Relaxed surfaces of Hf2Se3 (Cc)

Miller indices refer to the conventional cell with roughly a = 11.2 Å, b = 6.4 Å, c = 13.1 Å, beta = 106.5°. A slab's termination, or an adsorbate's site, needn't be the most stable one. Unless it was free, the lattice is the bulk crystal's, which may come from another functional.

A (001) slab (8 Hf and 12 Se atoms), relaxed in RPBE with the first 10 atoms held:
20
Lattice="6.508 0 0 -3.254 5.6447 0 0 0 26.0403" pbc="T T F"
Se 2.708 1.88 6.306
Se -0.539 3.758 6.29
Se 2.718 5.638 6.306
Hf 0.528 1.895 7.885
Hf 3.821 3.755 7.879
Hf 0.54 5.636 7.869
Se 1.602 0.058 9.56
Se 4.83 1.799 9.587
Se 1.701 3.773 9.56
Hf -0.551 3.74 10.9
Se 3.844 0.079 12.53
Se 0.556 1.958 12.722
Se 3.863 3.812 12.725
Hf 5.899 0.016 14.327
Hf 2.763 1.839 14.322
Hf -0.387 4.01 14.337
Se 5.026 2.125 15.94
Se 1.423 0.074 16.025
Se 1.805 3.612 16.033
Hf 3.838 0.051 16.698

A (001) slab with H added as an adsorbate (1 H, 8 Hf and 12 Se atoms), relaxed in RPBE with the first 10 atoms held:
21
Lattice="6.508 0 0 -3.254 5.6447 0 0 0 26.0403" pbc="T T F"
Se 2.708 1.88 6.306
Se -0.539 3.758 6.29
Se 2.718 5.638 6.306
Hf 0.528 1.895 7.885
Hf 3.821 3.755 7.879
Hf 0.54 5.636 7.869
Se 1.602 0.058 9.56
Se 4.83 1.799 9.587
Se 1.701 3.773 9.56
Hf -0.551 3.74 10.9
Se 3.774 0.047 12.657
Se 0.495 1.87 12.672
Se 3.838 3.799 12.678
Hf 2.625 2.035 14.272
Hf 2.605 5.541 14.339
Hf -0.39 3.831 14.358
Se 1.507 0.042 15.95
Se 4.915 1.985 15.938
Se 1.729 3.615 16.111
Hf 0.546 5.63 17.024
H 0.642 5.399 18.878

A (001) slab with Cl added as an adsorbate (1 Cl, 8 Hf and 12 Se atoms), relaxed in RPBE with the first 10 atoms held:
21
Lattice="6.508 0 0 -3.254 5.6447 0 0 0 26.0403" pbc="T T F"
Se 2.708 1.88 6.306
Se -0.539 3.758 6.29
Se 2.718 5.638 6.306
Hf 0.528 1.895 7.885
Hf 3.821 3.755 7.879
Hf 0.54 5.636 7.869
Se 1.602 0.058 9.56
Se 4.83 1.799 9.587
Se 1.701 3.773 9.56
Hf -0.551 3.74 10.9
Se 3.771 0.05 12.67
Se 0.504 1.878 12.669
Se 3.83 3.801 12.673
Hf 2.631 2.034 14.284
Hf 2.616 5.558 14.34
Hf -0.417 3.826 14.354
Se 4.912 1.988 15.94
Se 1.511 0.049 15.951
Se 1.707 3.645 16.096
Hf 3.791 0.009 17.055
Cl 0.564 5.633 19.41

A (001) slab (8 Hf and 12 Se atoms), relaxed in RPBE with the first 10 atoms held:
20
Lattice="6.508 0 0 -3.254 5.6447 0 0 0 26.0403" pbc="T T F"
Se 2.708 1.88 6.306
Se -0.539 3.758 6.29
Se 2.718 5.638 6.306
Hf 0.528 1.895 7.885
Hf 3.821 3.755 7.879
Hf 0.54 5.636 7.869
Se 1.602 0.058 9.56
Se 4.83 1.799 9.587
Se 1.701 3.773 9.56
Hf -0.551 3.74 10.9
Se 3.796 0.071 12.555
Se 0.498 1.892 12.715
Se 3.874 3.801 12.734
Hf 2.661 1.975 14.265
Hf -0.289 3.938 14.364
Hf 2.529 5.527 14.355
Se 4.972 2.046 15.922
Se 1.457 0.041 15.97
Se 1.805 3.53 16.169
Hf 0.586 5.615 16.749

A (001) slab with N added as an adsorbate (8 Hf, 1 N and 12 Se atoms), relaxed in RPBE with the first 13 atoms held:
21
Lattice="6.508 0 0 -3.254 5.6447 0 0 0 26.0403" pbc="T T F"
Se 2.708 1.88 6.306
Se -0.539 3.758 6.29
Se 2.718 5.638 6.306
Hf 0.528 1.895 7.885
Hf 3.821 3.755 7.879
Hf 0.54 5.636 7.869
Se 1.602 0.058 9.56
Se 4.83 1.799 9.587
Se 1.701 3.773 9.56
Hf -0.551 3.74 10.9
Se 0.541 1.87 12.64
Se 3.797 3.769 12.644
Se 3.793 0.002 12.688
Hf -0.535 3.744 14.213
Hf 2.806 5.613 14.237
N 1.502 4.086 15.064
Hf 2.399 2.225 15.231
Se 4.933 1.737 16.068
Se -1.635 5.407 16.125
Hf 0.92 4.893 16.776
Se 1.953 2.862 17.889

A (001) slab with N added as an adsorbate (8 Hf, 1 N and 12 Se atoms), relaxed in RPBE with the first 13 atoms held:
21
Lattice="6.508 0 0 -3.254 5.6447 0 0 0 26.0403" pbc="T T F"
Se 2.708 1.88 6.306
Se -0.539 3.758 6.29
Se 2.718 5.638 6.306
Hf 0.528 1.895 7.885
Hf 3.821 3.755 7.879
Hf 0.54 5.636 7.869
Se 1.602 0.058 9.56
Se 4.83 1.799 9.587
Se 1.701 3.773 9.56
Hf -0.551 3.74 10.9
Se 0.541 1.87 12.64
Se 3.797 3.769 12.644
Se 3.793 0.002 12.688
Hf -0.434 3.734 14.3
Hf 2.699 5.515 14.307
Hf 2.544 2.182 14.464
N 1.57 3.897 15.257
Se 1.599 0.014 15.992
Se 4.886 1.879 15.979
Hf 0.839 5.091 16.871
Se 1.348 4.013 18.919

A (001) slab (8 Hf and 12 Se atoms), relaxed in RPBE with the first 13 atoms held:
20
Lattice="6.508 0 0 -3.254 5.6447 0 0 0 26.0403" pbc="T T F"
Se 2.708 1.88 6.306
Se -0.539 3.758 6.29
Se 2.718 5.638 6.306
Hf 0.528 1.895 7.885
Hf 3.821 3.755 7.879
Hf 0.54 5.636 7.869
Se 1.602 0.058 9.56
Se 4.83 1.799 9.587
Se 1.701 3.773 9.56
Hf -0.551 3.74 10.9
Se 0.541 1.87 12.64
Se 3.797 3.769 12.644
Se 3.793 0.002 12.688
Hf -0.583 3.682 14.206
Hf 2.789 5.634 14.185
Hf 2.508 2.244 14.846
Se 4.954 1.815 15.945
Se -1.63 5.564 15.947
Hf 0.941 4.942 16.479
Se 2.068 2.971 17.466

A (001) slab with S added as an adsorbate (8 Hf, 1 S and 12 Se atoms), relaxed in RPBE with the first 10 atoms held:
21
Lattice="6.508 0 0 -3.254 5.6447 0 0 0 26.0403" pbc="T T F"
Se 2.708 1.88 6.306
Se -0.539 3.758 6.29
Se 2.718 5.638 6.306
Hf 0.528 1.895 7.885
Hf 3.821 3.755 7.879
Hf 0.54 5.636 7.869
Se 1.602 0.058 9.56
Se 4.83 1.799 9.587
Se 1.701 3.773 9.56
Hf -0.551 3.74 10.9
Se 3.812 0.013 12.664
Se 0.562 1.884 12.663
Se 3.8 3.77 12.667
Hf 5.975 0.01 14.308
Hf 2.728 1.88 14.314
Hf -0.523 3.777 14.316
Se 1.532 0.018 15.982
Se 4.945 1.971 15.979
Se 1.708 3.683 15.98
Hf 3.808 0 17.23
S 0.54 5.609 19.447

A (001) slab (8 Hf and 12 Se atoms), relaxed in RPBE with the first 10 atoms held:
20
Lattice="6.508 0 0 -3.254 5.6447 0 0 0 26.0403" pbc="T T F"
Se 2.708 1.88 6.306
Se -0.539 3.758 6.29
Se 2.718 5.638 6.306
Hf 0.528 1.895 7.885
Hf 3.821 3.755 7.879
Hf 0.54 5.636 7.869
Se 1.602 0.058 9.56
Se 4.83 1.799 9.587
Se 1.701 3.773 9.56
Hf -0.551 3.74 10.9
Se 3.843 0.072 12.539
Se 0.549 1.957 12.737
Se 3.862 3.801 12.735
Hf 5.916 0.003 14.326
Hf 2.749 1.829 14.329
Hf -0.391 4.025 14.354
Se 5.019 2.11 15.94
Se 1.414 0.074 16.044
Se 1.804 3.61 16.039
Hf 3.827 0.04 16.707
